Relaxed structures: R-3 ZnGeO3(0001) on C2/m In2Ge2O7(010)

3 cells of ZnGeO3(0001) on 2 of In2Ge2O7(010), with [1-210] along [001]; the film is strained by +2.2% and −1.4% in the plane and −0.2% along its normal. The learned potential PET-MAD placed the film on the substrate, for up to three pairs of terminations. DFT then relaxed up to 6 Å on each side of the interface, with the rest of the substrate held and the rest of the film rigid, and the same atoms of each slab alone.

The interface (44 Ge, 20 In, 142 O and 24 Zn atoms), relaxed in r2SCAN+rVV10:
230
Lattice="4.9385 0 0 2.0825 13.077 0 0 0 53.76" pbc="T T F"
O 0.713 1.854 7.323
O 2.793 4.686 7.319
O 4.223 8.393 7.323
O 6.304 11.224 7.319
In 4.224 3.272 7.533
In 2.796 9.811 7.533
O 2.47 0.001 8.402
O 1.042 6.54 8.402
Ge 1.623 1.478 8.787
Ge 1.888 5.064 8.787
Ge 5.133 8.017 8.787
Ge 5.399 11.602 8.787
O 2.998 2.545 9.083
O 5.451 3.999 9.084
O 1.57 9.083 9.083
O 4.023 10.538 9.084
O 0.666 1.473 10.27
O 2.844 5.066 10.269
O 4.176 8.011 10.27
O 6.354 11.605 10.269
In 4.224 3.271 10.684
In 2.796 9.809 10.684
In 4.938 0.001 11.627
In 3.51 6.539 11.627
O 3.551 1.701 11.912
O 4.896 4.838 11.913
O 2.123 8.24 11.912
O 3.468 11.377 11.913
O 1.216 0.591 13.347
Ge 2.546 1.733 13.347
O 1.755 3.269 13.347
Ge 0.964 4.805 13.347
O 2.294 5.948 13.347
O 4.726 7.129 13.347
Ge 6.057 8.272 13.347
O 5.266 9.808 13.347
Ge 4.475 11.344 13.347
O 5.805 12.486 13.347
O 3.518 1.696 14.811
O 4.931 4.842 14.811
O 2.09 8.235 14.811
O 3.503 11.38 14.811
In 0 0 15.052
In 3.51 6.538 15.052
In 4.224 3.269 16.047
In 2.796 9.808 16.047
O 0.707 1.573 16.287
O 2.804 4.966 16.287
O 4.217 8.111 16.287
O 6.314 11.504 16.287
O 2.469 0 17.751
Ge 1.678 1.536 17.751
O 3.009 2.679 17.751
O 5.441 3.86 17.751
Ge 1.832 5.003 17.751
O 1.041 6.538 17.751
Ge 5.189 8.074 17.751
O 1.58 9.217 17.751
O 4.013 10.398 17.751
Ge 5.343 11.541 17.751
O 0.707 1.573 19.215
O 2.804 4.966 19.215
O 4.217 8.111 19.215
O 6.314 11.504 19.215
In 4.224 3.269 19.456
In 2.796 9.808 19.456
In 0 0 20.451
In 3.51 6.538 20.451
O 3.518 1.696 20.692
O 4.931 4.842 20.692
O 2.09 8.235 20.692
O 3.503 11.38 20.692
O 1.216 0.591 22.155
Ge 2.546 1.733 22.155
O 1.755 3.269 22.155
Ge 0.964 4.805 22.155
O 2.294 5.948 22.155
O 4.726 7.129 22.155
Ge 6.057 8.272 22.155
O 5.266 9.808 22.155
Ge 4.475 11.344 22.155
O 5.805 12.486 22.155
O 3.511 1.693 23.608
O 4.919 4.844 23.612
O 2.103 8.243 23.619
O 3.508 11.375 23.613
In 2.082 13.071 23.844
In 3.512 6.545 23.858
In 4.194 3.266 24.839
In 2.827 9.809 24.873
O 0.727 1.604 24.995
O 6.305 11.478 25.04
O 2.801 5.009 25.132
O 4.255 8.085 25.126
O 2.454 0 26.526
Ge 1.614 1.499 26.502
O 2.976 2.605 26.512
O 5.425 3.895 26.528
Ge 5.387 11.587 26.528
Ge 1.85 5.008 26.603
Ge 5.201 8.058 26.602
O 1.61 9.195 26.59
O 4.03 10.476 26.557
O 1.068 6.54 26.822
O 0.485 1.442 27.845
O 6.459 11.602 27.914
O 2.825 4.729 28.03
O 4.181 8.299 28.004
In 4.277 3.168 28.171
In 2.78 9.931 28.244
Zn 6.972 13.008 29.215
Zn 2.216 4.345 29.828
Zn 4.751 8.363 29.825
O 5.307 4.069 30.067
O 3.058 11.207 30.096
O 3.242 2.578 30.154
O 5.211 12.959 30.225
O 5.653 6.797 30.343
O 2.811 8.605 30.256
O 5.573 10.08 30.259
O 0.776 1.3 30.391
O 3.226 5.835 30.43
Ge 4.626 11.464 31.113
Ge 4.827 2.687 31.231
Ge 2.366 1.222 31.309
Ge 2.249 7.116 31.296
Ge 2.147 10.016 31.397
Ge 4.708 5.682 31.506
O 1.43 2.628 32.311
O 3.754 10.218 32.323
O 6.126 11.339 32.312
O 3.891 12.803 32.327
O 3.926 1.505 32.379
O 4.167 4.128 32.35
O 1.394 5.796 32.45
O 1.549 8.514 32.38
O 3.768 7.037 32.457
Zn 6.991 12.959 33.05
Zn 2.324 4.168 33.156
Zn 4.666 8.643 33.173
Zn 4.525 11.458 34.05
Zn 4.803 2.697 34.118
Zn 2.204 7.059 34.144
O 0.758 1.077 34.846
O 3.099 5.436 34.846
O 5.439 9.796 34.846
O 2.971 2.788 34.853
O 0.766 4.296 34.857
O 5.311 7.147 34.853
O 3.106 8.655 34.857
O 2.713 11.506 34.853
O 5.447 13.014 34.857
Ge 2.376 1.278 35.756
Ge 4.716 5.637 35.756
Ge 2.118 9.996 35.756
Ge 2.267 4.173 36.05
Ge 4.607 8.532 36.05
Ge 6.947 12.891 36.05
O 1.539 0.023 36.967
O 3.875 1.155 36.954
O 1.672 2.661 36.954
O 3.879 4.382 36.967
O 1.277 5.513 36.954
O 4.012 7.02 36.954
O 6.22 8.741 36.967
O 3.617 9.873 36.954
O 6.353 11.379 36.954
Zn 4.785 2.752 37.732
Zn 2.187 7.111 37.732
Zn 4.527 11.47 37.732
Zn 2.368 1.25 38.67
Zn 4.708 5.609 38.67
Zn 2.11 9.968 38.67
O 0.544 1.335 39.442
O 3.278 2.843 39.445
O 0.672 3.983 39.434
O 2.885 5.694 39.442
O 5.618 7.202 39.445
O 3.013 8.343 39.434
O 5.225 10.053 39.442
O 3.02 11.561 39.445
O 5.353 12.702 39.434
Ge 2.29 4.184 40.345
Ge 4.63 8.543 40.345
Ge 6.97 12.902 40.345
Ge 4.779 2.72 40.638
Ge 2.181 7.079 40.638
Ge 4.521 11.438 40.638
O 4.184 1.208 41.543
O 3.789 4.061 41.543
O 1.586 5.567 41.543
O 6.13 8.419 41.543
O 3.926 9.926 41.543
O 3.531 12.778 41.543
O 1.453 2.929 41.555
O 3.793 7.288 41.555
O 6.134 11.647 41.555
Zn 2.356 1.292 42.323
Zn 4.697 5.651 42.323
Zn 2.099 10.01 42.323
Zn 2.247 4.114 43.234
Zn 4.588 8.473 43.234
Zn 6.928 12.832 43.234
O 0.792 1.336 44.045
O 3.153 2.494 44.029
O 3.132 5.695 44.045
O 5.494 6.853 44.029
O 5.473 10.054 44.045
O 2.895 11.212 44.029
O 5.379 4.171 44.066
O 2.781 8.53 44.066
O 5.122 12.889 44.066
Ge 4.756 2.68 45.039
Ge 2.158 7.039 45.039
Ge 4.498 11.398 45.039
Ge 2.308 1.214 45.195
Ge 4.648 5.573 45.195
Ge 2.05 9.932 45.195
O 1.345 2.508 46.148
O 4.067 4.096 46.149
O 3.685 6.867 46.148
O 1.469 8.455 46.149
O 6.025 11.226 46.148
O 3.809 12.814 46.149
O 3.879 1.417 46.153
O 1.281 5.776 46.153
O 3.621 10.135 46.153
Zn 2.208 4.158 46.419
Zn 4.548 8.517 46.419
Zn 6.888 12.876 46.419

The strained slab of R-3 ZnGeO3(0001) alone (24 Ge, 72 O and 24 Zn atoms), relaxed in r2SCAN+rVV10:
120
Lattice="4.9385 0 0 2.0825 13.077 0 0 0 30.24" pbc="T T F"
Zn 2.355 4.189 6.901
Zn 4.696 8.547 6.901
Zn 2.098 12.907 6.9
O 0.877 1.479 7.171
O 3.281 2.57 7.166
O 5.432 4.25 7.167
O 3.217 5.838 7.172
O 5.621 6.929 7.166
O 2.834 8.609 7.167
O 5.557 10.197 7.172
O 3.023 11.288 7.165
O 5.174 12.968 7.167
Ge 4.852 2.773 8.123
Ge 2.254 7.132 8.123
Ge 4.594 11.491 8.123
Ge 2.404 1.307 8.279
Ge 4.745 5.666 8.279
Ge 2.146 10.025 8.279
O 4.009 1.494 9.289
O 1.429 2.652 9.273
O 4.122 4.175 9.253
O 1.41 5.852 9.289
O 3.771 7.011 9.273
O 1.523 8.535 9.253
O 3.751 10.211 9.289
O 6.111 11.371 9.273
O 3.864 12.894 9.253
Zn 2.317 4.233 10.083
Zn 4.657 8.592 10.083
Zn 6.997 12.951 10.083
Zn 4.805 2.696 10.995
Zn 2.207 7.055 10.994
Zn 4.547 11.414 10.994
O 0.765 1.065 11.767
O 2.978 2.776 11.774
O 0.773 4.283 11.778
O 3.106 5.424 11.767
O 5.318 7.135 11.774
O 3.113 8.642 11.778
O 5.446 9.783 11.767
O 2.72 11.494 11.774
O 5.453 13.001 11.778
Ge 2.383 1.265 12.677
Ge 4.723 5.624 12.677
Ge 2.125 9.983 12.677
Ge 2.274 4.16 12.971
Ge 4.614 8.519 12.971
Ge 6.954 12.878 12.971
O 1.546 0.01 13.888
O 3.882 1.142 13.875
O 1.679 2.648 13.875
O 3.886 4.369 13.888
O 1.284 5.501 13.875
O 4.019 7.007 13.875
O 6.227 8.728 13.888
O 3.624 9.86 13.875
O 6.359 11.366 13.875
Zn 4.792 2.739 14.653
Zn 2.194 7.098 14.653
Zn 4.534 11.457 14.653
Zn 2.375 1.237 15.591
Zn 4.715 5.596 15.591
Zn 2.117 9.955 15.591
O 0.551 1.323 16.363
O 3.285 2.83 16.366
O 0.679 3.971 16.355
O 2.892 5.682 16.363
O 5.625 7.189 16.366
O 3.02 8.33 16.355
O 5.232 10.041 16.363
O 3.027 11.548 16.366
O 5.36 12.689 16.355
Ge 2.297 4.171 17.266
Ge 4.637 8.53 17.266
Ge 6.977 12.889 17.266
Ge 4.786 2.707 17.559
Ge 2.188 7.066 17.559
Ge 4.528 11.425 17.559
O 4.191 1.195 18.464
O 1.46 2.916 18.476
O 3.796 4.048 18.464
O 1.593 5.554 18.464
O 3.8 7.275 18.476
O 6.137 8.407 18.464
O 3.933 9.913 18.464
O 6.141 11.634 18.476
O 3.538 12.766 18.464
Zn 2.363 1.279 19.244
Zn 4.704 5.638 19.244
Zn 2.106 9.997 19.244
Zn 2.254 4.102 20.155
Zn 4.595 8.461 20.155
Zn 6.935 12.82 20.155
O 0.799 1.323 20.966
O 3.16 2.481 20.951
O 5.386 4.158 20.987
O 3.139 5.682 20.966
O 5.501 6.84 20.951
O 2.788 8.517 20.987
O 5.48 10.041 20.966
O 2.902 11.199 20.951
O 5.129 12.876 20.987
Ge 4.763 2.667 21.96
Ge 2.165 7.026 21.96
Ge 4.505 11.385 21.96
Ge 2.315 1.201 22.116
Ge 4.655 5.56 22.116
Ge 2.057 9.919 22.116
O 3.886 1.404 23.074
O 1.352 2.495 23.069
O 4.074 4.083 23.07
O 1.288 5.763 23.074
O 3.692 6.854 23.069
O 1.476 8.442 23.07
O 3.628 10.122 23.074
O 6.032 11.213 23.069
O 3.816 12.801 23.07
Zn 2.215 4.145 23.34
Zn 4.555 8.504 23.34
Zn 6.895 12.863 23.34
